Relaxed point defects in HgK2O2 (I4/mmm)

Each is one defect in a periodic cell, named by the atoms that it adds and removes. Nearby atoms may have rearranged, and its site needn't be the most stable one. Unless it was free, the lattice is the bulk crystal's, which may come from another functional.

One Hg vacancy (Hg11K24O24, charge -1, atomic moments summing to 0.8 μB), relaxed in r2SCAN:
59
Lattice="7.7971 -7.7971 0 9.7464 1.9493 -6.9782 9.7464 1.9493 6.9782" pbc="T T T"
O 13.645 -1.95 -5.001
O 9.745 1.948 -4.794
K 15.666 -3.972 -4.701
K 19.425 -3.964 -4.688
K 7.864 0.064 -4.688
K 11.623 0.072 -4.701
K 11.696 -3.902 -4.598
K 15.595 0.002 -4.598
K 13.661 -5.844 -2.38
K 17.539 -1.961 -2.38
K 9.754 -1.937 -2.38
K 13.646 -1.949 -2.393
K 13.632 1.946 -2.381
K 9.747 1.949 -2.27
O 7.803 -3.857 -1.98
O 11.696 -3.901 -1.98
O 15.574 -3.877 -1.983
O 19.507 -3.883 -1.982
O 23.353 -3.904 -1.979
O 3.942 0.006 -1.981
O 7.785 -0.014 -1.982
O 11.718 -0.021 -1.983
O 15.596 0.004 -1.979
O 19.491 -0.041 -1.98
Hg 3.9 -3.899 -0.001
Hg 7.803 -3.852 -0.001
Hg 11.696 -3.903 -0.001
Hg 15.568 -3.871 -0.001
Hg 19.514 -3.877 0
Hg 23.347 -3.907 0
Hg 3.945 0.007 -0.002
Hg 7.778 -0.023 0
Hg 11.724 -0.029 -0.001
Hg 15.596 0.003 -0.001
Hg 19.489 -0.048 -0.001
O 7.802 -3.857 1.979
O 11.697 -3.902 1.978
O 15.574 -3.88 1.982
O 19.506 -3.886 1.982
O 23.348 -3.906 1.98
O 3.941 0.005 1.978
O 7.786 -0.016 1.982
O 11.717 -0.023 1.982
O 15.595 0.001 1.978
O 19.488 -0.044 1.979
K 9.748 1.948 2.265
K 13.661 -5.845 2.379
K 13.646 -1.95 2.391
K 17.537 -1.963 2.378
K 9.753 -1.938 2.379
K 13.63 1.944 2.378
K 11.698 -3.901 4.597
K 15.596 0.002 4.597
K 15.672 -3.976 4.7
K 19.424 -3.967 4.688
K 7.871 0.069 4.688
K 11.623 0.076 4.7
O 9.75 1.95 4.785
O 13.647 -1.949 4.998

One interstitial O atom (Hg12K24O25, charge -1, atomic moments summing to 0.8 μB), relaxed in r2SCAN:
61
Lattice="7.7971 -7.7971 0 9.7464 1.9493 -6.9782 9.7464 1.9493 6.9782" pbc="T T T"
O 17.572 -5.826 -4.971
O 13.65 -1.951 -4.998
K 15.607 -3.929 -4.631
K 19.476 -3.92 -4.628
K 11.67 0.005 -4.633
K 15.591 -0.006 -4.611
K 7.797 -0.008 -4.499
K 13.645 -5.857 -2.369
K 9.747 -1.959 -2.368
K 9.747 1.941 -2.364
K 21.443 -1.959 -2.314
K 13.659 -1.944 -2.347
K 17.53 -1.931 -2.344
K 13.667 1.93 -2.345
O 7.798 -3.893 -1.981
O 11.695 -3.908 -1.983
O 15.592 -3.919 -1.98
O 19.485 -3.911 -1.98
O 23.392 -3.905 -1.992
O 3.909 -0.004 -1.981
O 7.797 -0.009 -1.962
O 11.682 -0.01 -1.981
O 15.561 -0.038 -2.007
O 19.497 -0.01 -1.992
Hg 23.495 -4.01 0
Hg 3.908 -3.897 0
Hg 7.794 -3.892 0
Hg 11.695 -3.908 0
Hg 15.594 -3.921 0
Hg 19.479 -3.913 0
Hg 3.91 -0.007 0
Hg 7.797 -0.01 0
Hg 11.679 -0.008 0
Hg 15.613 0.015 0.001
Hg 19.389 0.095 0
O 17.545 1.919 0.001
Hg 19.47 3.869 0.001
O 7.797 -3.893 1.981
O 11.695 -3.908 1.982
O 15.592 -3.919 1.981
O 19.484 -3.911 1.98
O 23.391 -3.905 1.992
O 3.908 -0.005 1.981
O 7.797 -0.009 1.963
O 11.681 -0.009 1.981
O 15.56 -0.038 2.008
O 19.496 -0.01 1.993
K 21.441 -1.959 2.314
K 13.658 -1.944 2.347
K 17.529 -1.931 2.344
K 13.667 1.931 2.345
K 13.644 -5.856 2.369
K 9.747 -1.959 2.369
K 9.745 1.942 2.364
K 7.798 -0.009 4.5
K 15.608 -3.929 4.632
K 19.476 -3.92 4.629
K 11.672 0.005 4.633
K 15.592 -0.006 4.612
O 17.573 -5.826 4.973
O 13.651 -1.951 4.998

O in place of one K atom (Hg12K23O25, charge -3), loosely relaxed in r2SCAN:
60
Lattice="7.7971 -7.7971 0 9.7464 1.9493 -6.9782 9.7464 1.9493 6.9782" pbc="T T T"
O 17.583 -5.812 -5.318
O 13.569 -1.995 -5
K 19.434 -3.955 -4.594
K 11.704 -3.884 -4.572
K 15.773 -4.109 -4.429
K 15.428 -0.162 -4.437
K 11.498 0.169 -4.439
K 13.621 -1.978 -2.406
O 8.608 0.806 -2.447
K 17.618 -1.925 -2.335
K 13.662 2.027 -2.34
K 13.941 -5.896 -2.244
K 9.694 -1.643 -2.24
O 7.559 -0.231 -2.215
O 7.83 -3.95 -1.968
O 11.711 -3.888 -1.988
O 23.433 -3.83 -1.971
O 19.668 -3.719 -1.994
O 3.845 0.037 -1.971
O 19.561 0.047 -1.972
O 15.556 -3.591 -1.917
O 12.007 -0.041 -1.92
O 15.669 0.077 -1.947
Hg 3.895 -3.891 -0.001
Hg 7.751 -3.874 0.038
Hg 11.689 -3.906 -0.014
Hg 19.565 -3.822 -0.03
Hg 23.397 -3.828 0.011
Hg 15.607 -3.738 0.038
Hg 3.917 -0.039 0.034
Hg 11.855 0.015 0.034
Hg 15.6 0.01 0.014
Hg 19.56 0.007 0.011
Hg 6.997 -0.795 0.205
O 7.779 -3.955 2.05
O 11.688 -3.905 1.967
O 19.513 -3.876 1.951
O 23.373 -3.857 1.992
O 15.603 -3.83 2.02
O 3.843 -0.012 2.045
O 11.759 0.013 2.016
O 15.549 -0.04 1.981
O 19.525 -0.017 1.992
O 7.877 0.083 2.081
K 9.713 1.918 2.071
K 17.627 2.033 2.214
K 13.724 -5.926 2.316
K 9.665 -1.869 2.315
K 13.628 -1.962 2.357
K 17.587 -1.903 2.422
K 13.69 1.997 2.419
K 15.637 -3.875 4.598
K 19.528 -3.859 4.586
K 11.758 -3.835 4.56
K 15.531 -0.059 4.556
K 7.831 0.039 4.622
K 11.717 0.045 4.594
O 17.586 -5.802 4.696
O 13.638 -1.958 4.984
Hg 17.609 -5.786 6.679

O in place of one K atom (Hg12K23O25, charge -2, atomic moments summing to 0.8 μB), loosely relaxed in r2SCAN:
60
Lattice="7.7971 -7.7971 0 9.7464 1.9493 -6.9782 9.7464 1.9493 6.9782" pbc="T T T"
O 17.581 -5.809 -5.296
O 13.615 -1.976 -5.003
K 19.432 -3.955 -4.574
K 11.711 -3.881 -4.583
K 15.753 -4.06 -4.463
K 15.502 -0.086 -4.501
K 11.534 0.162 -4.465
K 13.634 -1.954 -2.408
O 8.554 0.765 -2.375
K 13.878 -5.861 -2.286
K 17.599 -1.944 -2.335
K 9.729 -1.712 -2.286
K 13.646 2.009 -2.335
O 7.531 -0.26 -2.185
O 7.817 -3.92 -1.964
O 11.697 -3.891 -1.993
O 23.435 -3.84 -1.965
O 19.657 -3.728 -1.987
O 3.876 0.025 -1.965
O 19.55 0.046 -1.964
O 15.648 0.061 -1.956
O 15.535 -3.633 -1.926
O 11.953 -0.052 -1.927
Hg 7.786 -3.872 0.028
Hg 11.683 -3.908 -0.017
Hg 15.592 -3.769 0.03
Hg 19.557 -3.831 -0.024
Hg 23.403 -3.836 0.015
Hg 3.922 -0.007 0.026
Hg 11.82 0.001 0.029
Hg 15.598 0.008 0.012
Hg 19.555 0.013 0.016
Hg 23.383 -0.007 0.003
Hg 7.238 -0.569 0.139
O 7.793 -3.911 2.023
O 11.688 -3.907 1.964
O 15.599 -3.856 2.013
O 19.503 -3.887 1.958
O 23.382 -3.868 1.995
O 3.885 -0.003 2.021
O 11.735 0.004 2.013
O 15.571 -0.022 1.986
O 19.521 -0.007 1.996
O 7.832 0.04 2.112
K 9.715 1.92 2.107
K 17.617 2.023 2.204
K 13.693 -5.88 2.35
K 13.628 -1.962 2.349
K 9.711 -1.901 2.352
K 17.58 -1.922 2.403
K 13.668 1.989 2.402
K 15.633 -3.882 4.598
K 19.521 -3.865 4.579
K 11.749 -3.845 4.569
K 15.503 -0.088 4.577
K 11.714 0.038 4.598
O 17.58 -5.811 4.721
K 7.82 0.024 4.661
O 13.633 -1.961 4.994
Hg 17.597 -5.794 6.702

O in place of one Hg atom (Hg11K24O25, charge +2), loosely relaxed in r2SCAN:
60
Lattice="7.7971 -7.7971 0 9.7464 1.9493 -6.9782 9.7464 1.9493 6.9782" pbc="T T T"
O 9.828 1.851 -5.785
O 13.653 -1.958 -5.001
K 15.58 -3.885 -4.675
K 11.72 -0.028 -4.695
K 11.694 -3.917 -4.628
K 15.606 0.006 -4.628
K 13.642 -5.858 -2.352
K 9.751 -1.967 -2.35
K 17.548 -1.946 -2.351
K 13.657 1.945 -2.351
K 9.76 -5.842 -2.298
K 13.646 -1.952 -2.348
K 9.749 1.946 -2.34
K 17.543 1.926 -2.298
O 7.798 -3.932 -1.979
O 11.696 -3.914 -1.978
O 15.62 -3.928 -1.986
O 19.476 -3.927 -1.984
O 23.433 -3.905 -1.979
O 3.875 -0.007 -1.979
O 7.827 0.015 -1.986
O 11.674 0.019 -1.984
O 15.605 0.002 -1.978
O 19.503 0.014 -1.981
O 7.469 -7.251 0.018
Hg 7.799 -3.902 -0.001
Hg 11.703 -3.904 -0.001
Hg 15.615 -3.922 -0.002
Hg 19.478 -3.922 0
Hg 23.409 -3.905 -0.001
Hg 3.885 -0.005 -0.001
Hg 7.821 0.011 -0.002
Hg 11.677 0.017 0
Hg 15.595 -0.007 -0.001
Hg 19.5 0.002 -0.002
O 7.795 -3.929 1.978
O 11.693 -3.912 1.975
O 15.618 -3.926 1.981
O 19.473 -3.926 1.984
O 23.43 -3.902 1.976
O 3.873 -0.005 1.977
O 7.824 0.017 1.982
O 11.672 0.022 1.985
O 15.602 0.002 1.976
O 19.5 0.015 1.977
K 13.642 -5.857 2.35
K 9.759 -5.839 2.297
K 9.75 -1.965 2.347
K 13.645 -1.952 2.347
K 17.547 -1.945 2.35
K 9.747 1.947 2.33
K 13.657 1.946 2.35
K 17.54 1.928 2.295
K 11.695 -3.917 4.625
K 15.607 0.005 4.627
K 15.582 -3.886 4.673
K 11.72 -0.027 4.696
O 13.654 -1.96 4.999
O 9.82 1.853 5.812
Hg 13.654 -1.96 6.977

O in place of one Hg atom (Hg11K24O25, charge +1, atomic moments summing to 0.9 μB), loosely relaxed in r2SCAN:
60
Lattice="7.7971 -7.7971 0 9.7464 1.9493 -6.9782 9.7464 1.9493 6.9782" pbc="T T T"
O 9.823 1.841 -5.816
O 13.654 -1.958 -4.996
K 15.566 -3.868 -4.65
K 11.734 -0.047 -4.666
K 11.695 -3.911 -4.632
K 15.602 0.004 -4.631
K 9.749 1.946 -2.354
K 13.635 -5.86 -2.347
K 9.788 -5.817 -2.318
K 9.748 -1.971 -2.348
K 13.648 -1.951 -2.345
K 17.552 -1.937 -2.345
K 13.663 1.949 -2.345
K 17.516 1.905 -2.315
O 7.798 -3.946 -1.984
O 11.703 -3.903 -1.983
O 15.625 -3.929 -1.99
O 19.474 -3.925 -1.991
O 23.446 -3.901 -1.984
O 3.857 -0.007 -1.984
O 7.823 0.017 -1.99
O 11.67 0.023 -1.991
O 15.597 -0.003 -1.983
O 19.501 0.033 -1.985
O 7.472 -7.282 0.014
Hg 3.909 -3.909 -0.001
Hg 7.799 -3.912 0
Hg 11.708 -3.896 -0.001
Hg 15.625 -3.931 -0.001
Hg 19.47 -3.928 -0.001
Hg 23.418 -3.901 -0.002
Hg 3.873 -0.01 -0.001
Hg 7.827 0.02 -0.001
Hg 11.669 0.025 0
Hg 15.59 -0.009 -0.001
Hg 19.5 0.015 -0.001
O 7.798 -3.946 1.983
O 11.702 -3.903 1.982
O 15.625 -3.93 1.989
O 19.474 -3.926 1.989
O 23.447 -3.901 1.981
O 3.858 -0.009 1.983
O 7.824 0.017 1.989
O 11.67 0.023 1.99
O 15.596 -0.004 1.981
O 19.5 0.03 1.983
K 13.635 -5.858 2.342
K 9.788 -5.818 2.316
K 9.747 -1.97 2.345
K 13.648 -1.951 2.345
K 17.55 -1.938 2.344
K 9.749 1.945 2.345
K 13.663 1.949 2.344
K 17.515 1.905 2.313
K 11.696 -3.91 4.63
K 15.567 -3.869 4.649
K 15.602 0.004 4.629
K 11.735 -0.046 4.665
O 13.655 -1.958 4.995
O 9.818 1.844 5.839

K in place of one O atom (Hg12K25O23, charge +2, atomic moments summing to 0.7 μB), relaxed in r2SCAN:
60
Lattice="7.7971 -7.7971 0 9.7464 1.9493 -6.9782 9.7464 1.9493 6.9782" pbc="T T T"
Hg 17.534 -5.818 -6.948
O 13.475 -1.752 -5.061
K 15.365 -3.372 -4.767
K 11.726 -3.848 -4.627
K 11.687 0.016 -4.56
K 16.34 -5.849 -3.769
K 9.764 -5.815 -2.354
K 9.775 -1.965 -2.372
K 13.617 -1.951 -2.382
K 17.594 -1.935 -2.389
K 13.713 1.965 -2.351
K 13.503 -5.861 -2.319
O 15.674 -3.986 -2.122
O 15.592 -0.064 -2.09
O 7.88 0.09 -2.12
O 7.79 -3.865 -2.049
O 11.71 -3.875 -2.001
O 3.885 -0.022 -1.979
O 19.512 0.002 -2.014
O 19.56 -3.864 -1.943
O 23.44 -3.905 -1.949
O 11.759 -0.02 -1.938
K 10.07 1.958 -1.4
Hg 7.817 -3.894 -0.072
Hg 15.569 -3.91 -0.127
Hg 15.493 -0.149 -0.118
Hg 7.771 -0.01 -0.128
Hg 11.698 -3.886 -0.02
Hg 23.582 -3.898 0.02
Hg 19.675 -3.76 0.039
Hg 11.833 -0.144 0.049
Hg 3.816 0.008 0.001
Hg 19.527 0.017 -0.039
O 15.604 -3.956 1.846
O 7.769 -0.01 1.847
O 7.813 -3.948 1.914
O 15.424 -0.204 1.866
O 19.505 0.054 1.948
O 11.689 -3.912 1.958
O 19.626 -3.857 2.009
O 23.773 -3.894 2.008
O 3.756 0.044 1.982
O 11.725 -0.045 2.012
K 17.292 1.42 2.22
K 13.64 -5.856 2.326
K 13.608 -2.054 2.346
K 9.739 -1.952 2.317
K 17.544 -2.039 2.296
K 5.814 -1.86 2.274
K 9.767 1.927 2.321
K 13.655 1.908 2.345
K 9.842 -5.713 2.397
K 15.566 -3.862 4.539
K 7.787 -0.051 4.549
K 11.747 -3.884 4.615
K 11.697 -0.011 4.601
K 15.533 -0.041 4.595
O 17.519 -5.83 4.932
O 13.64 -1.942 4.952
Hg 13.53 -1.83 6.913

K in place of one Hg atom (Hg11K25O24, charge -1), loosely relaxed in r2SCAN:
60
Lattice="7.7971 -7.7971 0 9.7464 1.9493 -6.9782 9.7464 1.9493 6.9782" pbc="T T T"
O 13.664 -1.965 -5.001
K 19.452 -3.968 -4.569
K 11.722 -3.876 -4.612
K 7.866 0.042 -4.582
K 15.574 -0.027 -4.609
K 11.637 0.052 -4.602
O 9.763 1.921 -4.575
K 15.65 -3.963 -4.539
K 13.666 -5.854 -2.373
K 17.547 -1.965 -2.371
K 9.752 -1.937 -2.375
K 13.645 -1.948 -2.377
K 13.631 1.943 -2.376
K 9.755 1.941 -2.081
O 7.804 -3.893 -1.977
O 11.69 -3.912 -1.98
O 15.549 -3.851 -1.964
O 23.378 -3.904 -1.975
O 19.554 -3.846 -1.968
O 7.744 -0.06 -1.966
O 11.746 -0.051 -1.97
O 3.936 0.002 -1.978
O 15.604 0.006 -1.978
O 19.495 -0.036 -1.977
K 7.566 -7.383 -0.007
Hg 3.915 -3.912 0
Hg 7.802 -3.893 -0.002
Hg 11.677 -3.922 -0.001
Hg 23.389 -3.901 -0.001
Hg 15.525 -3.831 0.001
Hg 19.579 -3.823 0
Hg 7.72 -0.085 0.002
Hg 11.77 -0.072 0
Hg 3.906 0.002 -0.002
Hg 15.617 0.017 0.001
Hg 19.492 -0.008 0
O 7.802 -3.893 1.972
O 11.688 -3.913 1.978
O 15.549 -3.853 1.966
O 23.375 -3.904 1.974
O 19.553 -3.848 1.968
O 7.745 -0.061 1.971
O 11.747 -0.052 1.97
O 3.934 0.002 1.974
O 15.602 0.003 1.981
O 19.492 -0.039 1.977
K 9.755 1.939 2.084
K 13.664 -5.853 2.372
K 13.643 -1.95 2.377
K 17.545 -1.966 2.368
K 9.751 -1.938 2.374
K 13.631 1.944 2.373
K 15.652 -3.963 4.539
K 19.456 -3.967 4.567
K 11.723 -3.876 4.611
K 7.87 0.044 4.585
K 15.575 -0.027 4.611
K 11.641 0.053 4.602
O 9.767 1.923 4.578
O 13.664 -1.964 5.001

Hg in place of one O atom (Hg13K24O23, charge +2), relaxed in r2SCAN:
60
Lattice="7.7971 -7.7971 0 9.7464 1.9493 -6.9782 9.7464 1.9493 6.9782" pbc="T T T"
Hg 10.104 1.916 -6.507
O 13.858 -2.206 -5.055
K 11.879 -0.688 -4.753
K 15.557 -0.014 -4.62
K 15.671 -3.947 -4.53
Hg 11.008 1.972 -3.964
K 17.475 -1.953 -2.413
K 9.632 -1.945 -2.422
K 13.661 -1.92 -2.392
K 13.844 1.959 -2.353
K 13.518 -5.857 -2.336
O 19.324 -4.166 -2.347
O 11.517 0.283 -2.294
K 17.576 1.963 -2.246
O 11.626 -3.8 -2.142
O 19.501 -0.098 -2.093
O 7.766 -3.908 -2.045
O 15.598 -0.022 -1.994
O 23.387 -3.859 -1.946
O 15.417 -3.814 -1.868
O 7.604 -0.108 -1.872
O 3.782 0.019 -1.93
K 17 -5.871 -1.672
Hg 19.431 -4.089 -0.319
Hg 11.629 0.205 -0.269
Hg 11.795 -3.705 -0.171
Hg 7.737 -3.855 -0.068
Hg 19.455 -0.098 -0.111
Hg 23.468 -3.913 0.035
Hg 3.698 0.003 0.047
Hg 15.609 -0.005 -0.013
Hg 15.451 -3.778 0.122
Hg 7.601 -0.113 0.115
O 19.485 -3.971 1.651
O 11.663 0.11 1.704
O 11.934 -3.643 1.807
O 7.753 -3.823 1.917
O 19.437 -0.077 1.872
O 23.532 -3.969 2.016
O 15.615 0.03 1.964
O 15.594 -3.892 2.087
O 3.593 -0.002 2.053
O 7.711 0.025 2.086
K 9.977 -5.153 2.171
K 21.439 -2.115 2.223
K 17.536 -1.982 2.294
K 9.76 -1.81 2.263
K 13.694 -1.807 2.346
K 13.649 1.948 2.312
K 13.632 -5.791 2.371
K 17.518 -5.825 2.404
K 17.501 1.822 2.42
K 11.787 -3.857 4.562
K 19.436 -3.874 4.596
K 11.663 -0.018 4.6
K 15.503 -0.031 4.612
K 15.63 -3.941 4.706
O 13.613 -1.95 4.962
O 9.772 1.908 5.469
Hg 13.764 -2.086 6.923

Hg in place of one O atom (Hg13K24O23, charge +1, atomic moments summing to 0.7 μB), loosely relaxed in r2SCAN:
60
Lattice="7.7971 -7.7971 0 9.7464 1.9493 -6.9782 9.7464 1.9493 6.9782" pbc="T T T"
O 13.792 -2.093 -5.014
Hg 10.201 1.914 -4.679
K 11.733 -3.94 -4.645
K 15.55 -3.888 -4.567
K 15.57 -0.03 -4.634
K 11.965 -0.446 -4.482
K 13.629 -5.872 -2.353
K 9.713 -1.958 -2.351
K 13.573 1.957 -2.355
K 13.704 -2.002 -2.309
K 17.524 -1.947 -2.336
O 7.772 -3.903 -1.973
O 11.708 -3.884 -2.03
O 15.589 -3.923 -1.962
O 23.36 -3.889 -2.001
O 19.506 -3.841 -1.969
O 7.775 -0.02 -1.997
O 15.549 -0.008 -2.016
O 19.475 0.01 -1.994
O 11.717 -0.07 -1.949
O 3.879 0.005 -1.945
K 9.737 1.935 -1.651
Hg 11.764 -3.807 -0.054
Hg 7.784 -3.936 0.006
Hg 23.419 -3.915 -0.02
Hg 15.526 -3.847 0.016
Hg 19.561 -3.801 0.007
Hg 7.681 -0.072 -0.021
Hg 11.767 -0.082 0.028
Hg 3.689 -0.001 0.024
Hg 15.558 -0.001 -0.034
Hg 19.486 0.047 -0.014
O 11.831 -3.727 1.929
O 15.572 -0.006 1.949
O 7.799 -3.955 1.992
O 15.562 -3.871 1.984
O 23.47 -3.934 1.965
O 19.533 -3.845 1.98
O 3.465 -0.008 2
O 7.668 -0.038 1.952
O 11.713 0.007 1.997
O 19.504 0.078 1.97
K 17.531 -5.839 2.11
K 13.629 -5.826 2.343
K 9.731 -1.877 2.348
K 13.69 -1.89 2.377
K 17.541 -1.945 2.354
K 17.41 1.815 2.377
K 13.63 1.961 2.366
K 10.007 -5.409 2.468
O 17.487 -5.855 4.597
K 15.563 -3.878 4.559
K 19.493 -3.861 4.578
K 7.729 -0.029 4.555
K 11.702 -0.017 4.581
K 15.556 -0.006 4.63
K 11.752 -3.818 4.657
O 13.653 -1.925 4.996
Hg 9.673 1.934 6.616
Hg 13.727 -2.009 6.962

Hg in place of one O atom (Hg13K24O23, charge -1, atomic moments summing to 0.4 μB), loosely relaxed in r2SCAN:
60
Lattice="7.7971 -7.7971 0 9.7464 1.9493 -6.9782 9.7464 1.9493 6.9782" pbc="T T T"
O 13.663 -1.952 -5.004
Hg 17.591 -5.829 -4.623
K 11.705 -3.89 -4.62
K 15.431 -3.749 -4.6
K 11.89 -0.164 -4.586
K 15.608 -0.017 -4.628
K 13.653 -5.862 -2.352
K 17.547 -1.975 -2.35
K 9.724 -1.929 -2.356
K 13.634 -1.953 -2.342
K 13.611 1.963 -2.346
O 7.782 -3.882 -1.973
O 11.696 -3.877 -2.006
O 15.539 -3.859 -1.972
O 23.343 -3.89 -1.988
O 19.531 -3.835 -1.957
O 3.913 -0.005 -1.979
O 7.739 -0.041 -1.997
O 11.719 -0.047 -1.959
O 15.549 -0.023 -2.009
O 19.475 -0.008 -1.984
K 17.549 -5.842 -1.603
Hg 7.81 -3.944 0.012
Hg 11.74 -3.853 -0.025
Hg 23.429 -3.9 0.002
Hg 15.495 -3.792 0.009
Hg 19.61 -3.773 0.02
Hg 7.681 -0.123 -0.018
Hg 11.796 -0.107 0.019
Hg 3.87 0 0.01
Hg 15.557 -0.042 -0.026
Hg 19.487 0.053 0.004
O 7.835 -3.971 2.003
O 23.415 -3.901 1.999
O 11.807 -3.819 1.962
O 15.579 -3.846 1.98
O 19.566 -3.836 1.995
O 7.763 -0.082 1.957
O 15.542 -0.071 1.962
O 3.907 0.004 2.006
O 11.759 -0.045 1.991
O 19.505 0.065 1.997
K 9.756 1.947 2.021
K 13.707 -5.857 2.358
K 10.006 -5.632 2.403
K 17.568 -1.97 2.375
K 9.759 -1.923 2.366
K 13.666 -1.942 2.398
K 17.346 1.766 2.362
K 13.627 1.96 2.372
O 17.51 -5.854 4.456
K 15.609 -3.925 4.59
K 19.46 -3.937 4.624
K 7.773 0 4.569
K 11.657 0.042 4.598
K 15.547 -0.039 4.641
K 11.733 -3.84 4.65
O 13.632 -1.94 4.991
Hg 9.625 1.858 6.561
Hg 13.649 -1.944 6.963

Hg in place of one K atom (Hg13K23O24, charge +1), relaxed in r2SCAN:
60
Lattice="7.7971 -7.7971 0 9.7464 1.9493 -6.9782 9.7464 1.9493 6.9782" pbc="T T T"
Hg 13.648 -1.949 -6.953
Hg 17.544 -5.846 -6.867
O 13.649 -1.95 -4.968
O 9.751 1.947 -4.867
K 15.612 -3.914 -4.639
K 19.478 -3.911 -4.637
K 7.815 0.015 -4.637
K 11.683 0.013 -4.636
K 13.662 -5.83 -2.394
K 13.654 -1.955 -2.354
K 17.527 -1.962 -2.392
K 9.765 -1.93 -2.39
K 13.628 1.934 -2.392
K 9.765 -5.825 -2.343
Hg 17.542 -5.845 -2.312
K 17.527 1.931 -2.342
O 19.185 -4.201 -2.009
O 15.832 -4.135 -2.003
O 23.337 -3.913 -2.001
O 7.811 -3.84 -2.001
O 11.746 -3.846 -1.976
O 19.479 -0.051 -2
O 3.95 0.018 -2.001
O 15.544 -0.046 -1.975
O 11.453 0.246 -2.001
O 8.1 0.309 -2.009
Hg 15.705 -4.005 -0.009
Hg 19.345 -4.043 -0.014
Hg 7.807 -3.871 -0.018
Hg 11.712 -3.882 0.009
Hg 23.37 -3.909 -0.018
Hg 3.921 0.014 -0.018
Hg 15.579 -0.012 0.01
Hg 19.484 -0.023 -0.017
Hg 7.944 0.146 -0.015
Hg 11.587 0.117 -0.008
O 19.481 -3.91 1.947
O 7.813 0.012 1.947
O 7.797 -3.898 1.961
O 11.69 -3.906 1.99
O 15.602 -3.902 1.959
O 23.395 -3.899 1.96
O 3.898 0.001 1.961
O 11.694 0.005 1.959
O 15.603 0.01 1.991
O 19.497 0 1.962
K 13.635 -5.846 2.341
K 9.75 -1.96 2.342
K 21.433 -1.961 2.322
K 5.858 -1.934 2.324
K 13.645 -1.948 2.34
K 17.542 -1.935 2.341
K 13.656 1.95 2.341
K 9.747 1.95 2.472
K 11.702 -3.893 4.623
K 15.587 -3.891 4.639
K 11.704 -0.005 4.639
K 15.591 0 4.624
O 13.646 -1.946 5.016
O 17.543 -5.844 5.108

One O vacancy (Hg25K50O49, charge +1, atomic moments summing to 0.7 μB), relaxed in r2SCAN:
124
Lattice="0 0 -13.9565 -9.7464 -9.7464 -6.9782 -9.7464 9.7464 -6.9782" pbc="T T T"
Hg -19.483 -0.004 -27.766
K -15.568 -0.001 -23.275
K -15.573 3.916 -23.273
K -19.49 -0.001 -23.171
O -13.647 -1.954 -22.918
O -17.56 -1.93 -22.929
O -17.559 1.928 -22.93
O -13.647 1.952 -22.919
O -13.639 5.85 -22.912
Hg -13.643 -1.953 -20.936
Hg -13.643 1.952 -20.936
O -13.648 -1.951 -18.955
O -9.75 -1.963 -18.955
O -13.648 1.952 -18.955
O -9.751 1.966 -18.955
O -9.749 5.958 -18.951
O -9.748 -5.956 -18.95
K -11.694 -3.888 -18.578
K -7.802 -3.887 -18.578
K -15.583 0.001 -18.582
K -11.691 0.001 -18.58
K -7.808 0.002 -18.58
K -11.695 3.889 -18.578
K -7.804 3.891 -18.579
K -7.679 -7.675 -18.545
K -7.679 7.676 -18.544
K -9.743 -5.826 -16.295
K -13.634 -1.947 -16.315
K -9.742 -1.946 -16.31
K -5.853 -1.946 -16.315
K -13.635 1.943 -16.315
K -9.743 1.944 -16.31
K -5.853 1.944 -16.314
K -17.517 1.973 -16.329
K -13.66 5.829 -16.294
K -9.744 5.824 -16.296
K -5.827 5.829 -16.294
O -11.672 -7.818 -15.951
O -11.673 7.815 -15.952
O -11.695 -3.905 -15.941
O -7.789 -3.906 -15.94
O -19.489 -0.001 -15.902
O -15.607 -0.001 -15.933
O -11.693 -0.001 -15.939
O -7.792 -0.001 -15.939
O -3.881 -0.001 -15.933
O -15.594 3.894 -15.934
O -11.696 3.902 -15.941
O -7.79 3.904 -15.94
O -3.892 3.894 -15.932
Hg -7.805 -7.805 -13.966
Hg -11.699 -3.895 -13.958
Hg -7.795 -3.896 -13.957
Hg -3.911 -3.909 -13.955
Hg -15.647 -0.001 -13.957
Hg -11.702 0 -13.959
Hg -7.791 0 -13.959
Hg -3.846 0 -13.957
Hg -11.699 3.896 -13.958
Hg -7.794 3.896 -13.957
Hg -3.909 3.908 -13.954
Hg -7.805 7.806 -13.965
O -7.811 -7.804 -11.987
O -11.704 -3.895 -11.977
O -7.801 -3.895 -11.976
O -3.924 -3.919 -11.971
O -15.708 0.001 -11.972
O -11.715 0.002 -11.977
O -7.787 0.001 -11.977
O -3.79 0.001 -11.972
O -11.703 3.898 -11.977
O -7.799 3.897 -11.977
O -3.922 3.919 -11.97
O -7.81 7.806 -11.986
K -5.856 -5.85 -11.6
K -9.752 -5.83 -11.604
K -2.07 -2.068 -11.568
K -13.639 -1.944 -11.601
K -9.752 -1.94 -11.603
K -5.861 -1.944 -11.6
K -13.638 1.947 -11.601
K -9.751 1.943 -11.603
K -5.86 1.946 -11.6
K -2.068 2.068 -11.568
K -9.751 5.833 -11.605
K -5.854 5.852 -11.6
K -7.769 7.77 -9.351
K -11.69 -3.893 -9.337
K -7.8 -3.892 -9.338
K -11.69 -0.001 -9.333
K -7.8 -0.001 -9.333
K -3.919 -0.001 -9.316
K -11.69 3.89 -9.338
K -7.8 3.889 -9.338
K -3.913 3.915 -9.314
O -9.743 -5.865 -8.955
O -9.743 -1.952 -8.961
O -5.839 -1.954 -8.962
O -9.743 1.949 -8.962
O -5.839 1.952 -8.962
O -5.847 5.848 -8.956
O -9.743 5.863 -8.956
Hg -9.746 -5.899 -6.978
Hg -5.836 -5.836 -6.978
Hg -9.747 -1.955 -6.981
Hg -5.851 -1.951 -6.979
Hg -1.942 -1.941 -6.988
Hg -1.942 1.941 -6.987
Hg -9.747 1.955 -6.981
Hg -5.851 1.952 -6.979
Hg -5.836 5.836 -6.978
Hg -9.746 5.9 -6.979
O -5.827 -5.823 -4.994
O -5.855 -1.949 -4.998
O -1.946 -1.939 -5.009
O -1.946 1.943 -5.008
O -5.855 1.953 -4.998
O -5.829 5.826 -4.994
K -3.898 -3.892 -4.622
K -3.919 0.002 -4.625
K -0.005 0.002 -4.627
K -3.898 3.896 -4.621
K -1.972 -1.973 -2.371
K -1.972 1.971 -2.369
